Relaxed point defects in Hg2CdS3 (Cmc21)

Each is one defect in a periodic cell, named by the atoms that it adds and removes. Nearby atoms may have rearranged, and its site needn't be the most stable one. Unless it was free, the lattice is the bulk crystal's, which may come from another functional.

Hg in place of one S atom (Cd8Hg17S23, charge -2), relaxed in r2SCAN+rVV10:
48
Lattice="0 -7.2036 6.7892 0 -7.2036 -6.7892 12.4744 0 0" pbc="T T T"
Hg 2.544 -7.828 -3.782
Cd 11.98 -4.801 -3.537
Hg 7.872 -4.684 -3.436
Cd 6.262 -8.49 -3.33
Hg 10.611 -8.484 -3.274
Hg 3.496 -5.322 -3.02
S 0.169 -9.73 -2.558
S 8.367 -9.675 -2.61
S 9.989 -6.053 -2.623
S 4.141 -9.566 -2.473
S 6.096 -6.104 -2.486
Hg 0.686 -6.768 -1.856
Hg 2.592 -5.171 -0.372
Hg 4.303 -2.391 -0.173
Hg 8.269 -9.505 -0.066
Hg 10.619 -5.953 -0.095
Hg 2.313 -13.263 -0.03
Hg 10.414 -13.251 0.03
Cd 0.096 -9.636 -0.015
Cd 6.348 -6.032 0.012
Cd 12.381 -2.521 -0.011
Cd 6.22 -13.077 0.084
Hg 3.908 -9.606 0.085
Hg 8.245 -2.421 0.099
S 2.082 -1.34 0.554
S 0.073 -12.051 0.818
S 8.346 -11.928 0.834
S 10.444 -8.429 0.771
S 2.001 -8.151 0.811
S 8.453 -4.851 0.83
S 6.196 -8.409 0.862
S 10.41 -1.232 0.89
S 6.262 -1.068 0.908
S 4.151 -11.944 1.033
S 0.11 -4.825 0.966
S 4.69 -4.535 1.174
Hg 2.282 -8.605 3.289
Hg 10.49 -8.479 3.316
Cd 6.271 -8.382 3.392
Hg 8.15 -4.898 3.377
Cd 12.353 -4.885 3.469
Hg 3.915 -4.753 3.592
S 4.309 -9.813 4.106
S 0.046 -9.75 4.212
S 1.969 -6.163 4.225
S 8.339 -9.576 4.278
S 10.299 -6.106 4.257
S 6.125 -6.043 4.339

Hg in place of one S atom (Cd8Hg17S23, charge -1, atomic moments summing to 0.6 μB), loosely relaxed in r2SCAN+rVV10:
48
Lattice="0 -7.2036 6.7892 0 -7.2036 -6.7892 12.4744 0 0" pbc="T T T"
Hg 2.919 -7.602 -3.791
Hg 7.999 -4.715 -3.472
Cd 12.039 -4.664 -3.523
Hg 10.488 -8.477 -3.321
Cd 6.324 -8.44 -3.342
Hg 3.69 -5.163 -3.027
S 0.154 -9.587 -2.558
S 4.178 -9.565 -2.568
S 10.084 -6 -2.585
S 8.353 -9.687 -2.544
S 6.208 -6.083 -2.453
Hg 0.692 -6.811 -2.121
Hg 2.263 -13.177 -0.101
Hg 2.4 -5.862 -0.132
Hg 4.195 -2.385 -0.063
Cd 6.189 -13.172 0.016
Hg 10.42 -13.234 0.035
Hg 4.057 -9.67 -0.028
Cd 0.018 -9.627 -0.029
Hg 8.296 -9.554 0.004
Hg 10.514 -5.936 -0.046
Hg 8.275 -2.415 0.028
Cd 6.37 -6.066 0.05
Cd 12.425 -2.46 0.087
S 2.066 -1.213 0.715
S 0.055 -12.017 0.828
S 8.3 -11.996 0.802
S 10.424 -8.389 0.819
S 2.055 -8.368 0.859
S 6.196 -8.439 0.887
S 0.077 -4.813 0.919
S 8.385 -4.812 0.891
S 4.389 -4.733 0.936
S 6.238 -1.153 0.892
S 10.381 -1.213 0.888
S 4.191 -11.968 0.952
Hg 2.123 -8.509 3.376
Cd 6.168 -8.521 3.41
Hg 10.42 -8.37 3.364
Hg 8.203 -4.907 3.438
Cd 12.422 -4.755 3.431
Hg 4.083 -4.756 3.469
S 4.136 -9.856 4.196
S 2.016 -6.06 4.174
S 8.312 -9.574 4.255
S 12.453 -9.643 4.311
S 6.137 -6.127 4.269
S 10.384 -6.003 4.269

Cd in place of one S atom (Cd9Hg16S23, charge +2), relaxed in r2SCAN+rVV10:
48
Lattice="0 -7.2036 6.7892 0 -7.2036 -6.7892 12.4744 0 0" pbc="T T T"
Hg 2.045 -8.819 -3.57
Hg 4.54 -4.59 -3.567
Hg 10.318 -8.39 -3.479
Cd 12.202 -4.654 -3.508
Cd 6.279 -8.407 -3.447
Hg 8.318 -4.812 -3.396
S 4.192 -9.559 -2.561
S 8.301 -9.601 -2.545
S 12.417 -9.581 -2.53
S 6.235 -6.052 -2.504
Cd 2.176 -6.043 -2.502
S 10.399 -6.029 -2.524
Hg 2.046 -13.176 -0.032
Cd 6.265 -13.219 -0.029
Hg 10.336 -13.244 -0.028
Hg 4.249 -9.566 -0.011
Hg 8.328 -9.633 -0.01
Cd 12.468 -9.609 -0.001
Hg 10.337 -6.071 0.033
Cd 6.253 -6.021 0.038
Cd 0.003 -2.397 -0.023
Hg 4.227 -2.373 -0.015
Hg 8.327 -2.422 -0.038
Hg 2.041 -5.984 0.492
S 4.17 -12.005 0.775
S 12.453 -12.003 0.82
S 2.091 -8.449 0.807
S 4.19 -4.775 0.84
S 8.302 -4.799 0.836
S 2.087 -1.19 0.774
S 6.27 -1.179 0.834
S 10.415 -1.219 0.805
S 8.3 -12.017 0.859
S 6.276 -8.391 0.877
S 10.416 -8.443 0.853
S 12.405 -4.758 0.878
Hg 2.035 -8.357 3.376
Cd 6.242 -8.381 3.406
Hg 10.343 -8.378 3.393
Hg 4.217 -4.795 3.43
Hg 8.318 -4.78 3.371
Cd 12.424 -4.781 3.437
S 0 -9.594 4.244
S 4.133 -9.564 4.228
S 8.287 -9.618 4.22
S 2.068 -5.957 4.214
S 6.257 -6.01 4.24
S 10.387 -5.999 4.233

Cd in place of one S atom (Cd9Hg16S23, charge -2), relaxed in r2SCAN+rVV10:
48
Lattice="0 -7.2036 6.7892 0 -7.2036 -6.7892 12.4744 0 0" pbc="T T T"
Cd 3.062 -7.571 -4.137
Hg 3.813 -5.115 -3.384
Hg 8.298 -4.734 -3.37
Cd 6.256 -8.358 -3.346
Hg 10.051 -8.371 -3.194
Cd 0.376 -5.041 -3.081
Hg 0.665 -7.938 -2.895
S 4.063 -9.437 -2.668
S 8.118 -9.772 -2.475
S 6.357 -6.011 -2.479
S 10.431 -5.938 -2.5
S 11.774 -10.027 -2.025
Hg 2.043 -5.465 -0.905
Hg 2.282 -13.017 -0.172
Hg 4.294 -2.601 -0.22
Cd 6.275 -13.112 -0.059
Hg 3.871 -9.36 -0.049
Cd 6.347 -5.953 0.035
Hg 8.335 -9.541 0.112
Hg 10.485 -5.858 0.063
Cd 0.016 -2.36 0.116
Hg 8.336 -2.258 0.147
Hg 10.649 -13.056 0.195
Cd 0.058 -9.574 0.333
S 2.232 -1.167 0.415
S 4.294 -11.735 0.64
S 6.203 -8.359 0.806
S 1.967 -8.002 0.765
S 4.172 -4.894 0.771
S 8.394 -12.002 0.856
S 8.349 -4.707 0.945
S 6.169 -1.089 0.862
S 10.372 -8.31 0.963
S 0.024 -4.707 0.992
S 10.453 -1.121 1.013
S 0.261 -11.995 1.136
Hg 2.187 -8.428 3.303
Cd 6.246 -8.411 3.325
Hg 4.176 -4.6 3.29
Hg 10.499 -8.599 3.503
Hg 8.438 -5.031 3.502
Cd 12.425 -4.849 3.468
S 4.229 -9.768 4.021
S 2.12 -5.964 4.112
S 6.175 -6.03 4.19
S 0.116 -9.711 4.312
S 8.284 -9.556 4.337
S 10.448 -6.193 4.425

Cd in place of one S atom (Cd9Hg16S23, charge -1, atomic moments summing to 0.6 μB), relaxed in r2SCAN+rVV10:
48
Lattice="0 -7.2036 6.7892 0 -7.2036 -6.7892 12.4744 0 0" pbc="T T T"
Cd 2.344 -8.278 -3.556
Cd 12.052 -4.607 -3.617
Hg 7.945 -4.678 -3.484
Cd 6.362 -8.369 -3.37
Hg 10.534 -8.325 -3.393
Hg 3.376 -5.619 -3.097
S 0.2 -9.579 -2.633
S 8.427 -9.617 -2.608
S 10.08 -5.899 -2.639
S 4.257 -9.547 -2.507
S 6.108 -6.019 -2.529
Hg 0.609 -6.619 -1.882
Hg 4.258 -2.284 -0.188
Hg 2.326 -13.121 -0.075
Cd 0.114 -9.551 -0.065
Hg 8.333 -9.531 -0.059
Hg 10.419 -13.193 -0.021
Cd 6.225 -13.143 0.009
Cd 6.381 -6.029 -0.042
Hg 10.546 -5.907 -0.041
Hg 2.553 -5.826 -0.015
Cd 0.027 -2.398 0.004
Hg 8.32 -2.385 -0.029
Hg 4.151 -9.689 0.077
S 0.077 -11.963 0.741
S 2.121 -1.163 0.742
S 8.331 -11.946 0.777
S 10.481 -8.369 0.755
S 8.414 -4.787 0.824
S 10.444 -1.179 0.826
S 6.267 -8.381 0.869
S 2.137 -8.333 0.863
S 0.14 -4.746 0.879
S 6.299 -1.125 0.87
S 4.24 -11.99 1.043
S 4.508 -4.609 0.962
Hg 10.458 -8.352 3.31
Hg 2.294 -8.532 3.405
Cd 6.161 -8.472 3.408
Cd 0.013 -4.783 3.386
Hg 8.247 -4.843 3.375
Hg 4.124 -4.751 3.476
S 4.226 -9.939 4.142
S 0.043 -9.598 4.238
S 8.344 -9.525 4.2
S 2.067 -6.058 4.193
S 10.419 -5.969 4.207
S 6.208 -6.068 4.261
